Relaxed structures: CdNi on amorphous HfO2

The learned potential PET-MAD made the oxide and the electrode by melting and quenching. DFT then relaxed the atoms toward forces of 0.1 eV/Å.

A periodic stack of oxide and electrode (Cd38Hf42Ni37O84), relaxed in r2SCAN:
201
Lattice="10.5 0 0 0 10.5 0 0 0 27.2504" pbc="T T T"
Hf 3.972 5.604 0.133
O 8.914 2.924 0.202
Hf 5.462 0.009 0.384
O 1.271 2.038 0.868
O 7.039 9.067 0.879
Hf 6.981 6.928 1.015
O 0.193 7.605 1.165
O 5.605 5.568 1.54
O 9.043 0.603 1.617
O 3.438 4.146 1.615
O 0.652 4.535 1.584
O 3.205 6.725 1.688
O 4.637 9.345 1.808
O 1.893 9.727 1.769
Hf 10.397 9.507 1.976
O 6.088 0.995 2.143
O 8.574 6.296 2.258
Hf 1.976 3.084 2.484
Hf 0.033 6.121 2.581
Hf 3.136 8.529 2.791
O 6.564 7.553 2.957
Hf 6.867 9.534 2.965
Hf 4.33 5.313 3.08
O 8.894 8.729 3.163
Hf 9.132 1.717 3.367
O 2.978 1.581 3.455
O 1.231 7.482 3.605
O 0.07 0.147 3.691
Hf 4.976 1.583 3.699
O 0.359 2.85 3.703
O 5.313 3.635 3.734
O 2.573 4.532 4.046
O 8.051 3.239 4.138
O 4.183 7.075 4.136
O 7.874 0.453 4.258
Hf 8.129 7.013 4.289
O 5.28 10.149 4.251
O 9.684 5.524 4.387
O 2.513 9.494 4.617
Hf 1.484 0.859 5.043
O 6.565 5.932 5.168
O 7.317 8.739 5.184
Hf 9.674 3.736 5.518
Hf 6.483 3.803 5.497
Hf 1.35 8.071 5.539
O 9.898 1.62 5.562
O 5.782 1.813 5.616
O 9.782 7.918 5.578
Hf 9.183 9.929 5.58
O 2.412 2.328 6.034
Hf 2.587 4.283 6.019
Hf 4.759 6.83 6.031
Hf 6.168 10.202 6.116
O 4.606 4.665 6.276
O 2.681 6.636 6.274
O 0.686 9.931 6.29
O 8.101 3.959 6.648
O 0.685 4.526 6.587
O 4.978 8.684 6.681
O 7.968 10.374 7.098
Cd 0.186 6.019 8.151
Ni 6.973 0.012 8.788
Cd 4.953 4.715 8.882
Cd 4.438 9.502 8.901
Cd 6.552 7.009 9.197
Cd 7.003 2.599 9.395
Cd 1.855 8.544 9.393
Cd 9.022 8.977 9.596
Cd 0.795 0.786 10.002
Cd 3.398 2.419 9.986
Cd 8.722 5.007 10.046
Cd 2.542 5.631 10.013
Ni 5.39 0.748 10.486
Ni 0.099 6.881 10.45
Ni 6.651 9.068 10.721
Cd 9.67 2.783 11.394
Ni 8.282 7.186 11.379
Ni 0.254 9.121 11.476
Cd 7.733 0.701 11.682
Cd 4.634 7.659 11.721
Cd 6.447 5.389 11.903
Ni 2.015 7.414 11.96
Cd 2.794 10.309 12.108
Cd 1.045 4.839 12.319
Ni 5.375 10.023 12.491
Cd 5.435 2.251 12.732
Ni 10.196 7.008 12.803
Ni 8.761 4.772 12.909
Cd 10.483 0.738 13.243
Cd 3.885 5.161 13.152
Cd 8.569 8.984 13.271
Ni 8.046 2.542 13.545
Ni 1.011 8.928 13.657
Cd 2.707 2.341 13.925
Ni 10.424 3.194 13.997
Ni 3.408 8.604 13.959
Ni 6.416 4.207 14.182
Ni 1.77 6.723 14.16
Ni 4.561 0.344 14.538
Ni 10.287 5.41 14.647
Cd 7.749 6.447 14.605
Cd 5.969 8.63 14.578
Ni 2.198 0.059 15.023
Ni 2.016 4.515 15.02
Ni 10.094 7.645 15.113
Cd 8.137 0.691 15.307
Ni 6.04 2.178 15.372
Ni 8.574 3.944 15.413
Ni 4.324 3.921 15.554
Cd 3.956 6.582 15.69
Ni 10.343 9.863 15.697
Ni 1.778 8.435 15.844
Cd 0.47 1.779 16.079
Ni 8.149 8.543 16.207
Ni 3.958 9.25 16.324
Ni 1.13 6.335 16.419
Ni 6.13 10.268 16.639
Ni 0.351 4.184 16.672
Cd 3.887 1.407 16.794
Cd 6.504 4.91 16.825
Ni 9.244 5.974 16.796
Ni 5.993 7.68 17.015
Ni 2.736 4.921 17.351
Ni 10.351 8.141 17.467
Ni 2.726 7.525 17.841
Cd 1.613 10.08 17.93
Cd 6.621 1.949 17.989
Ni 4.5 3.605 18.022
Cd 8.898 3.595 18.139
Cd 8.768 10.251 18.065
Cd 1.849 2.724 18.43
Cd 8 7.244 18.652
Cd 4.763 9.072 18.801
Cd 0.725 6.01 18.871
Cd 4.666 6.062 18.921
O 5.768 1.48 20.273
Hf 4.457 2.943 20.476
O 8.603 10.429 20.484
O 5.944 9.008 20.822
O 0.344 5.13 20.936
O 7.931 6.726 20.973
O 3.144 4.471 21.183
O 5.147 6.506 21.172
Hf 6.801 0.21 21.34
Hf 1.413 3.453 21.341
Hf 10.33 10.464 21.454
O 3.037 1.915 21.564
O 0.038 1.954 21.691
O 1.789 9.875 21.827
O 5.589 3.919 21.964
Hf 9.423 5.987 22.041
Hf 6.508 7.606 22.135
O 10.122 8.339 22.134
Hf 4.221 5.494 22.586
O 7.568 1.546 22.729
O 8.845 4.113 22.682
Hf 3.265 0.402 22.948
O 5.213 0.4 22.916
Hf 1.539 8.126 22.942
O 2.459 6.351 23.049
O 7.322 9.405 23.115
Hf 7.022 3.387 23.199
O 9.901 0.221 23.385
O 1.22 3.482 23.353
O 8.157 6.947 23.596
O 0.09 6.22 23.745
O 5.203 7.037 23.744
O 3.268 8.963 23.665
Hf 9.996 2.325 23.788
Hf 9.124 8.813 24.114
O 3.666 4.308 24.208
Hf 6.697 0.524 24.521
O 5.728 2.413 24.642
Hf 1.651 5.098 24.616
O 0.709 8.707 24.604
O 2.773 1.195 24.738
O 7.234 4.636 24.759
O 8.247 2.207 24.961
O 10.087 4.028 25.119
Hf 8.953 5.829 25.244
Hf 4.263 8.098 25.279
O 8.293 10.104 25.429
Hf 3.927 2.795 25.543
O 5.4 9.778 25.629
O 0.25 1.642 25.778
O 2.794 6.608 25.846
O 9.301 7.713 25.87
O 2.28 3.865 26.267
Hf 7.128 3.497 26.418
O 0.438 5.797 26.362
O 2.626 9.115 26.41
Hf 0.859 7.835 26.516
Hf 1.927 0.491 26.729
O 5.143 3.944 26.731
Hf 9.013 0.905 26.808
O 6.86 1.306 26.781
O 5.289 7.073 26.761
Hf 0.314 3.614 27.026
O 7.876 5.447 26.989
O 3.835 1.231 27.119
O 0.086 9.918 27.127

A periodic stack of oxide and electrode (Cd38Hf42Ni37O84), relaxed in r2SCAN:
201
Lattice="10.5 0 0 0 10.5 0 0 0 27.0609" pbc="T T T"
O 0.463 0.905 0.024
Hf 5.178 3.158 0.216
O 6.473 8.804 0.171
Hf 7.33 0.139 0.381
O 4.372 1.207 0.402
O 9.081 7.96 0.403
O 6.906 2.044 0.842
O 0.798 5.666 0.936
Hf 2.274 7.408 0.908
O 3.612 9.025 1.01
O 3.623 3.381 1.524
O 8.979 10.414 1.589
O 2.086 0.871 1.751
O 6.67 6.756 1.812
Hf 5.291 8.323 1.827
Hf 0.026 1.351 1.94
O 9.234 3.21 1.859
O 3.914 6.59 1.9
O 5.883 4.1 2.019
O 1.14 8.291 2.23
O 6.155 10.171 2.204
Hf 9.678 8.419 2.337
Hf 3.843 1.454 2.37
Hf 10.468 4.782 2.574
O 9.184 6.38 2.715
Hf 7.362 2.933 2.773
Hf 4.047 4.846 2.897
O 0.78 2.894 3.138
O 2.015 5.205 3.36
O 8.036 8.554 3.525
O 0.186 0.097 3.599
O 5.787 1.691 3.759
Hf 7.301 6.556 3.767
O 3.471 0.09 3.852
O 8.377 1.433 3.888
O 5.604 8.087 3.928
O 3.492 2.849 4.02
O 7.881 4.467 4.058
Hf 7.085 10.323 4.071
O 5.279 5.354 4.434
O 0.166 8.016 4.514
Hf 1.739 9.754 4.713
Hf 1.714 3.405 4.848
O 0.057 4.904 4.824
O 2.807 7.959 4.829
Hf 1.454 6.452 5.196
Hf 9.83 0.979 5.373
Hf 4.375 1.274 5.39
O 1.452 1.539 5.434
O 8.33 6.707 5.557
Hf 4.567 8.54 5.614
O 5.774 10.273 5.596
O 8.477 9.99 5.671
O 2.72 4.955 5.893
Hf 8.608 4.603 6.012
O 9.439 2.763 6.221
Hf 9.553 8.26 6.239
O 0.43 9.892 6.263
O 3.29 10.134 6.291
Hf 4.875 4.869 6.406
O 4.485 2.825 6.577
O 6.805 4.505 6.7
O 4.905 6.974 6.691
O 0.601 7.029 6.874
Cd 2.101 0.215 8.308
Cd 0.144 2.518 8.328
Cd 1.807 6.715 8.89
Cd 4.179 2.239 9.004
Cd 8.164 6.371 9.05
Cd 4.76 7.537 8.963
Cd 9.187 9.359 9.168
Cd 3.898 4.867 9.703
Cd 10.49 4.803 9.924
Ni 6.827 8.498 10.101
Ni 0.359 0.716 10.158
Ni 1.845 2.796 10.264
Cd 6.117 0.554 10.387
Cd 8.738 2.276 10.607
Cd 1.689 9.027 10.558
Ni 3.228 0.597 10.786
Ni 6.128 6.189 10.795
Cd 6.214 3.473 11.116
Ni 3.264 7.029 11.138
Ni 4.63 9.055 11.061
Ni 8.421 4.799 11.452
Ni 2.106 4.937 11.719
Cd 8.285 7.372 11.885
Cd 9.051 10.265 11.929
Ni 4.475 5.134 12.307
Cd 0.666 7 12.252
Ni 6.667 9.309 12.396
Cd 3.245 2.769 12.457
Cd 1.258 0.659 12.635
Cd 0.026 3.484 12.581
Ni 5.186 7.396 12.679
Ni 7.095 1.463 12.788
Ni 2.998 8.856 12.86
Ni 6.792 5.448 13.009
Cd 4.686 0.378 13.095
Ni 3.05 6.5 13.506
Ni 9.206 5.693 13.611
Ni 5.531 3.486 13.661
Ni 7.928 3.559 13.797
Ni 1.148 5.226 14.155
Cd 9.375 8.488 14.335
Ni 6.99 7.387 14.368
Cd 9.288 1.381 14.473
Ni 5.142 5.805 14.586
Ni 3.295 4.373 14.674
Ni 1.542 2.738 14.774
Ni 4.055 2.126 14.912
Cd 6.927 9.911 14.879
Cd 1.559 7.945 15.017
Ni 6.461 1.871 15.087
Cd 4.464 8.319 15.074
Ni 9.858 3.938 15.176
Cd 2.298 0.23 15.272
Ni 7.689 5.345 15.475
Ni 10.128 6.315 15.712
Ni 5.567 3.948 16.04
Ni 7.907 3.134 16.337
Ni 1.369 4.584 16.478
Ni 5.983 6.628 16.6
Ni 3.126 2.989 16.837
Cd 4.702 0.728 17.016
Cd 0.237 2.103 16.98
Cd 3.706 5.631 16.995
Cd 8.285 7.64 17.015
Cd 0.021 9.656 17.091
Ni 5.951 8.929 17.195
Cd 7.757 0.549 17.345
Cd 9.609 4.822 17.778
Cd 1.162 6.994 17.805
Ni 7.075 4.86 17.871
Cd 3.504 8.667 18.096
Ni 8.051 2.795 18.627
Cd 5.246 3.193 18.6
Cd 2.015 4.137 19.005
Cd 6.061 6.925 19.149
O 9.008 1.909 20.018
O 6.764 9.868 20.394
O 1.561 2.541 20.485
Hf 7.97 4.627 20.538
O 4.79 1.901 20.622
Hf 7.276 1.231 20.819
O 4.747 7.497 20.961
Hf 2.934 1.2 21.148
O 4.812 4.642 21.094
O 1.977 5.613 21.2
O 9.862 4.307 21.314
O 7.364 6.339 21.266
O 0.831 0.267 21.465
Hf 10.369 2.14 21.497
O 7.096 3.223 21.632
Hf 5.354 9.29 21.631
O 3.524 9.906 21.602
Hf 3.75 6.062 21.932
O 9.727 7.404 21.852
Hf 5.153 3.099 22.34
O 8.714 1.026 22.425
Hf 0.356 5.806 22.378
Hf 0.115 9.206 22.501
O 6.087 0.797 22.571
O 3.36 2.105 22.842
O 1.565 7.854 22.821
Hf 7.884 7.146 23.044
O 6.176 8.511 23.302
O 0.679 2.37 23.392
O 3.903 4.48 23.42
O 8.857 8.971 23.547
O 8.995 5.475 23.59
O 6.417 5.653 23.902
O 3.905 7.044 23.899
O 1.341 5.047 24
Hf 7.405 1.135 24.08
O 6.311 2.875 24.201
Hf 2.388 3.21 24.332
O 0.536 9.924 24.397
Hf 2.212 7.982 24.742
O 8.782 2.565 24.79
Hf 7.791 4.328 24.767
O 0.185 7.199 24.994
Hf 4.725 5.5 25.058
Hf 0.047 1.507 25.202
Hf 5.554 8.759 25.228
O 2.262 1.408 25.34
O 7.736 7.688 25.255
O 3.646 9.384 25.315
O 6.304 0.135 25.494
Hf 9.552 8.768 25.529
O 8.78 0.214 25.789
O 0.744 3.412 25.845
O 3.868 3.792 25.847
Hf 0.46 5.369 25.964
O 2.471 6.418 26.104
O 8.881 5.299 26.305
O 5.338 6.996 26.28
O 6.376 4.68 26.355
O 1.447 8.834 26.61
Hf 2.536 0.127 26.839
Hf 7.404 6.653 26.969

A periodic stack of oxide and electrode (Cd38Hf42Ni37O84), relaxed in r2SCAN:
201
Lattice="10.5 0 0 0 10.5 0 0 0 26.7238" pbc="T T T"
O 6.564 1.24 0.02
Hf 1.02 4.146 0.012
O 1.195 0.921 0.134
Hf 2.96 10.351 0.162
O 7.941 3.332 0.701
O 1.973 5.996 0.944
Hf 6.123 9.904 0.939
O 9.69 6.35 1
O 2.615 3.404 1.07
Hf 0.648 7.832 1.278
O 5.035 3.28 1.38
O 4.222 0.662 1.496
O 10.383 3.381 1.488
O 4.455 6.55 1.501
Hf 10.244 1.002 1.58
O 7.179 5.787 1.569
O 7.42 8.278 1.69
O 2.511 9.07 1.739
O 10.018 9.438 1.739
Hf 6.681 2.264 1.874
O 7.56 0.386 2.126
Hf 8.861 4.679 2.063
O 1.508 1.213 2.571
O 5.301 9.048 2.62
Hf 3.505 2.401 2.759
Hf 2.932 5.908 2.86
Hf 6.055 7.017 2.862
O 1.319 7.267 3.058
O 8.107 3.04 3.213
O 5.484 1.983 3.531
Hf 3.506 9.35 3.511
Hf 8.341 9.48 3.456
O 3.862 4.308 3.611
O 9.738 0.705 3.672
O 9.596 5.393 3.778
O 4.044 7.259 3.986
O 3.444 0.774 4.194
O 6.707 5.517 4.279
O 7.177 7.997 4.276
O 1.96 2.907 4.411
Hf 1.171 1.002 4.565
O 9.636 8.293 4.563
O 1.667 9.473 4.597
O 1.803 5.534 4.659
O 7.415 0.258 4.846
Hf 8.422 2.09 4.919
Hf 8.464 6.603 5.14
Hf 1.027 7.534 5.067
Hf 5.296 1.005 5.338
Hf 0.156 4.38 5.456
O 4.718 9.437 5.522
O 10.299 2.287 5.581
Hf 3.16 4.118 5.671
O 8.591 4.202 5.804
O 6.705 2.513 5.916
Hf 6.508 4.564 6.062
O 4.158 2.503 6.162
O 10.251 6.316 6.163
O 4.638 5.431 6.26
O 2.545 7.59 6.403
Hf 4.494 7.566 6.399
O 7.268 6.309 6.757
O 1.559 4.156 6.896
Cd 7.897 9.913 7.288
Ni 5.256 9.835 7.52
Cd 2.751 1.076 7.6
Cd 0.023 0.6 8.099
Ni 6.925 7.636 8.098
Cd 6.413 1.604 8.417
Cd 2.256 8.581 8.479
Ni 4.774 8.01 9.038
Cd 0.97 4.191 9.065
Cd 9.489 8.482 9.168
Cd 8.549 5.744 9.355
Ni 6.616 9.508 9.578
Cd 6.197 4.039 9.809
Cd 4.085 10.475 9.843
Ni 8.663 0.34 9.941
Cd 3.502 2.747 10.113
Cd 8.774 2.893 10.122
Cd 4.286 5.965 10.399
Cd 1.21 6.969 10.44
Ni 6.827 7.302 10.527
Cd 0.766 1.843 10.91
Ni 10.145 4.868 11.217
Cd 6.373 0.949 11.344
Ni 9.326 7.242 11.492
Ni 7.78 9.19 11.686
Cd 4.97 8.617 11.763
Cd 10.366 9.668 11.836
Cd 2.174 4.749 12.021
Ni 4.831 3.873 12.086
Ni 8.79 1.166 12.334
Ni 7.239 3.164 12.277
Cd 7.625 5.691 12.548
Cd 2.619 10.046 12.549
Ni 2.813 2.221 12.624
Ni 9.625 3.302 13.006
Ni 1.073 7.591 12.968
Ni 0.603 1.313 13.4
Ni 10.391 5.617 13.483
Cd 4.612 6.249 13.5
Ni 6.575 8.015 13.643
Cd 5.254 1.807 13.824
Ni 7.193 10.398 13.778
Cd 9.119 8.093 13.971
Ni 1.242 3.486 14.15
Ni 6.131 4.184 14.137
Ni 3.666 3.828 14.206
Ni 7.827 2.28 14.362
Ni 2.142 5.693 14.43
Ni 2.897 7.986 14.399
Ni 0.949 9.596 14.508
Ni 9.343 0.321 14.589
Cd 4.799 9.723 14.624
Ni 8.541 4.602 14.819
Cd 2.565 1.283 15.174
Ni 6.789 6.19 15.203
Ni 0.753 7.362 15.387
Cd 10.031 2.492 15.824
Ni 0.25 5.047 15.845
Ni 4.672 5.126 15.916
Ni 4.823 7.585 16.048
Ni 9 6.676 16.199
Cd 7.221 8.618 16.166
Cd 7.448 0.868 16.5
Ni 2.81 6.489 16.524
Cd 6.69 3.613 16.601
Cd 2.372 3.866 16.647
Cd 2.472 9.136 16.743
Cd 9.957 9.335 16.697
Cd 4.419 2.197 17.783
Cd 9.032 4.644 17.826
Cd 6.441 6.301 17.84
Cd 5.134 9.909 17.765
Cd 0.62 6.758 17.889
Ni 4.171 4.998 18.247
Ni 4.046 7.575 18.355
O 4.25 4.474 20.106
O 0.948 6.878 20.113
O 4 8.074 20.216
O 1.289 3.196 20.444
O 0.835 10.291 20.358
O 9.39 4.843 20.624
O 6.67 6.404 20.601
O 6.669 2.886 20.892
Hf 0.844 5.018 20.98
Hf 4.524 6.27 21.022
Hf 0.595 1.517 21.244
Hf 0.594 8.505 21.163
O 9.12 8.561 21.165
O 6.423 10.038 21.335
O 3.707 1.085 21.4
Hf 4.661 3.003 21.431
Hf 7.623 4.672 21.417
O 9.179 1.563 21.549
Hf 4.307 9.6 21.504
Hf 7.343 8.068 21.714
O 2.726 5.755 22.04
Hf 7.274 1.305 22.159
O 2.349 9.085 22.285
O 5.518 4.89 22.441
O 5.262 7.763 22.47
O 0.444 4.764 22.937
O 8.014 6.288 22.857
O 5.517 1.922 23.006
O 3.386 3.31 23.045
O 1.376 1.536 23.077
O 0.343 7.539 23.099
O 7.819 3.717 23.282
O 4.571 10.036 23.523
O 7.343 8.857 23.592
Hf 3.523 1.304 23.673
Hf 2.346 4.844 23.822
O 7.951 0.999 24.075
Hf 9.746 6.1 24.136
Hf 6.547 5.071 24.219
Hf 1.703 8.664 24.151
O 10.466 9.989 24.23
O 3.438 7.544 24.482
Hf 5.445 8.489 24.455
O 2.347 10.477 24.834
Hf 8.624 9.74 24.942
Hf 0.536 1.377 24.979
O 2.004 3.111 25.241
O 0.923 5.636 25.25
O 6.045 3.586 25.399
O 8.274 5.384 25.416
O 6.014 6.705 25.429
O 9.284 7.775 25.424
O 9.954 3.049 25.459
O 3.649 5.135 25.514
O 4.053 1.468 25.65
Hf 7.905 2.481 25.593
O 7.018 9 26.061
O 9.221 0.762 26.306
Hf 4.184 3.294 26.335
O 1.728 8.282 26.271
O 4.494 8.968 26.407
Hf 3.447 6.955 26.483
Hf 7.807 7.011 26.698

A periodic stack of oxide and electrode (Cd38Hf42Ni37O84), relaxed in r2SCAN:
201
Lattice="10.5 0 0 0 10.5 0 0 0 27.0343" pbc="T T T"
Hf 5.582 4.173 0.144
O 9.033 8.018 0.052
O 4.837 0.233 0.202
Hf 3.32 6.883 0.321
Hf 3.224 1.747 0.419
Hf 7.348 6.88 0.61
O 1.279 1.128 0.717
O 9.138 5.713 1.029
O 7.238 9.965 0.998
O 9.047 2.602 1.093
O 1.525 6.277 1.257
O 3.139 8.722 1.276
O 5.442 7.462 1.409
O 4.017 5.296 1.513
Hf 7.175 1.568 1.563
O 5.282 2.645 1.61
O 0.682 9.223 1.716
O 6.769 5.099 1.754
Hf 5.103 9.534 1.767
Hf 9.175 9.269 1.932
O 2.73 3.127 1.951
O 3.423 0.654 2.316
Hf 8.861 4.249 2.339
O 7.909 7.701 2.469
Hf 2.043 4.982 2.669
O 8.718 0.433 2.881
O 0.269 3.787 2.895
O 5.937 0.567 2.988
Hf 2.174 9.729 3.041
O 7.555 2.853 3.058
Hf 5.309 5.627 3.108
Hf 4.128 2.404 3.361
O 4.346 9.151 3.673
O 3.453 6.011 3.935
O 1.1 0.674 3.979
O 9.704 8.681 3.965
O 5.468 3.915 4.183
O 8.421 5.053 4.28
O 0.972 5.903 4.293
Hf 0.737 2.557 4.429
O 2.598 3.571 4.409
Hf 7.861 7.478 4.443
O 5.899 6.928 4.523
O 2.112 8.543 4.773
Hf 8.892 0.196 4.912
O 7.342 9.303 4.948
O 4.179 1.372 5.027
O 9.332 2.239 4.966
Hf 7.314 3.184 5.05
Hf 5.546 10.489 5.008
Hf 4.045 7.781 5.259
O 7.09 1.257 5.557
Hf 0.295 8.145 5.636
Hf 2.187 5.232 5.725
O 9.02 7.07 5.992
O 0.677 3.818 6.092
Hf 9.604 5.118 6.231
O 4.827 9.176 6.319
O 10.102 9.847 6.269
O 3.548 6.423 6.624
O 7.941 4.08 6.71
O 0.825 6.436 6.768
Ni 8.632 4.229 8.534
Cd 3.65 0.654 8.903
Cd 3.662 6.513 8.919
Cd 0.042 6.203 8.991
Cd 3.031 3.422 9.102
Cd 5.995 4.01 9.172
Cd 1.914 8.964 9.848
Cd 0.275 3.195 9.912
Cd 5.498 9.18 9.932
Cd 10.091 0.256 10.508
Cd 7.926 2.323 10.519
Cd 6.203 6.596 10.533
Ni 1.987 5.496 10.594
Ni 2.049 1.288 10.864
Cd 8.763 5.228 10.883
Ni 4.229 4.9 11.019
Ni 0.61 7.246 11.314
Cd 4.931 2.094 11.408
Ni 3.7 7.557 11.397
Cd 8.635 8.302 11.428
Ni 3.874 10.183 11.618
Ni 2.451 3.485 11.79
Ni 6.396 4.244 11.947
Cd 6.933 0.152 12.235
Ni 0.436 4.643 12.278
Ni 5.886 8.342 12.634
Cd 1.616 9.448 12.668
Ni 7.382 6.282 12.848
Cd 0.492 2.147 13.05
Ni 4.964 6.085 12.955
Ni 2.995 1.598 13.086
Ni 9.741 6.468 13.083
Cd 2.255 6.159 13.161
Ni 4.406 3.779 13.263
Cd 8.508 3.647 13.369
Cd 9.43 10.45 13.551
Ni 4.755 0.187 13.774
Ni 8.115 8.297 14.024
Ni 2.35 3.747 14.284
Cd 3.827 8.303 14.335
Ni 6.375 4.627 14.463
Ni 2.46 0.085 14.846
Cd 6.599 1.789 14.798
Ni 6.19 7.083 14.758
Cd 0.14 7.97 14.918
Cd 0.084 4.607 15.04
Ni 8.37 6.063 14.993
Ni 6.329 9.458 15.035
Ni 3.943 2.095 15.186
Ni 9.393 1.893 15.444
Cd 4.089 5.499 15.406
Ni 1.348 2.048 15.537
Ni 0.305 10.447 15.845
Ni 8.425 10.205 15.894
Ni 8.094 3.862 16.065
Ni 7.801 7.925 16.441
Ni 2.134 8.833 16.459
Cd 4.371 10.351 16.535
Ni 5.615 3.549 16.575
Ni 6.651 5.733 16.685
Ni 5.311 7.835 16.82
Cd 2.851 3.478 17.14
Cd 1.743 6.323 17.056
Ni 7.574 1.831 17.198
Cd 9.241 5.866 17.515
Cd 10.362 3.146 17.633
Cd 10.143 8.61 17.677
Cd 1.811 0.654 17.917
Ni 9.544 0.658 17.871
Cd 6.884 9.901 17.955
Cd 4.525 5.519 18.285
Cd 5.184 1.823 18.437
Cd 3.466 8.318 18.646
Cd 7.303 4.008 18.656
Cd 6.923 7.193 18.869
O 9.268 1.272 19.735
O 0.265 8.494 20.09
Hf 0.033 10.394 20.457
O 5.595 1.854 20.772
Hf 7.563 1.483 20.877
O 7.795 3.474 20.899
O 1.703 5.738 21.021
O 3.805 7.94 21.01
O 5.804 5.528 21.24
Hf 3.898 5.927 21.321
Hf 0.075 6.924 21.322
O 3.338 3.879 21.433
O 8.465 7.195 21.376
O 6.332 9.662 21.395
O 3.3 0.582 21.704
O 8.888 10.197 21.675
Hf 1.328 3.938 22.024
Hf 7.659 5.233 21.966
O 9.861 5.093 22.106
Hf 4.444 9.471 22.081
Hf 4.368 2.327 22.237
O 0.779 0.354 22.291
Hf 7.569 8.627 22.57
O 7.657 1.507 22.924
O 10.403 2.736 22.905
O 0.764 7.696 22.914
Hf 9.606 0.846 23.416
O 3.846 6.281 23.419
O 7.03 6.714 23.38
O 2.571 2.59 23.471
O 2.95 9.098 23.613
Hf 2.277 0.548 23.707
O 5.321 3.295 23.716
O 7.831 4.178 23.749
O 1.457 4.889 23.724
O 5.629 8.733 23.695
O 4.494 0.697 23.786
O 8.664 9.488 24.119
Hf 9.758 4.337 24.233
Hf 2.144 7.271 24.235
Hf 6.914 2.428 24.611
O 9.79 6.259 24.817
Hf 5.609 6.767 24.785
O 0.537 0.483 24.929
O 9.06 2.175 25.043
Hf 2.973 4.068 25.048
O 6.652 0.44 25.332
Hf 4.791 9.913 25.31
O 3.982 7.926 25.68
O 2.839 0.156 25.814
O 4.426 5.39 25.922
O 2.077 5.827 25.88
O 1.186 8.056 25.949
Hf 8.013 9.617 26.006
O 6.557 8.203 26.058
O 1.848 2.891 26.159
O 4.295 2.914 26.186
O 10.256 4.227 26.224
O 6.795 5.627 26.177
Hf 0.019 6.287 26.618
Hf 10.366 2.234 26.66
O 6.92 2.777 26.669
Hf 1.085 9.886 26.734
O 9.585 0.03 27.005
